Relaxed crystal structures

Mg2PdPt (Fm-3m), relaxed in r2SCAN:
{"group": "Fm-3m", "cell": {"a": 6.289}, "sites": [["Mg", "8c", 0.25, 0.25, 0.25], ["Pd", "4a", 0, 0, 0], ["Pt", "4b", 0.5, 0.5, 0.5]]}

Mg2PtAs (P63/mmc), relaxed in r2SCAN:
{"group": "P6_3/mmc", "cell": {"a": 4.422, "c": 8.483}, "sites": [["Mg", "4f", "1/3", "2/3", 0.5823], ["As", "2b", 0, 0, 0.25], ["Pt", "2c", "1/3", "2/3", 0.25]]}

Mg2RhAs (P63/mmc), relaxed in r2SCAN:
{"group": "P6_3/mmc", "cell": {"a": 4.315, "c": 8.566}, "sites": [["Mg", "4f", "1/3", "2/3", 0.5847], ["As", "2b", 0, 0, 0.25], ["Rh", "2c", "1/3", "2/3", 0.25]]}

YMg2Pt (Cmcm), relaxed in revTPSS:
{"group": "Cmcm", "cell": {"a": 4.173, "b": 10.04, "c": 8.244}, "sites": [["Y", "4c", 0, 0.0605, 0.25], ["Mg", "8f", 0, 0.3493, 0.0548], ["Pt", "4c", 0, 0.7667, 0.25]]}

Mg2PdPt (I4/mmm), relaxed in revTPSS:
{"group": "I4/mmm", "cell": {"a": 4.247, "c": 6.865}, "sites": [["Mg", "4d", 0, 0.5, 0.25], ["Pd", "2a", 0, 0, 0], ["Pt", "2b", 0, 0, 0.5]]}

Mg2PtAu (Fm-3m), relaxed in r2SCAN:
{"group": "Fm-3m", "cell": {"a": 6.407}, "sites": [["Mg", "8c", 0.25, 0.25, 0.25], ["Pt", "4a", 0, 0, 0], ["Au", "4b", 0.5, 0.5, 0.5]]}

Mg2PtTe (R-3m), relaxed in r2SCAN:
{"group": "R-3m", "cell": {"a": 3.981, "c": 19.469}, "sites": [["Mg", "6c", 0, 0, 0.2604], ["Pt", "3a", 0, 0, 0], ["Te", "3b", 0, 0, 0.5]]}

Mg2PdPt (P21), relaxed in r2SCAN:
{"group": "P2_1", "cell": {"a": 5.056, "b": 5.041, "c": 5.057, "beta": 89.53}, "sites": [["Mg", "2a", 0.8466, 0.84, 0.6006], ["Mg", "2a", 0.6576, 0.1551, 0.0872], ["Pd", "2a", 0.3587, 0.851, 0.4071], ["Pt", "2a", 0.1541, 0.1499, 0.8896]]}

Mg2PdPt (P4/mmm), relaxed in r2SCAN:
{"group": "P4/mmm", "cell": {"a": 3.014, "c": 6.845}, "sites": [["Mg", "2g", 0, 0, 0.2484], ["Pt", "1c", 0.5, 0.5, 0], ["Pd", "1d", 0.5, 0.5, 0.5]]}
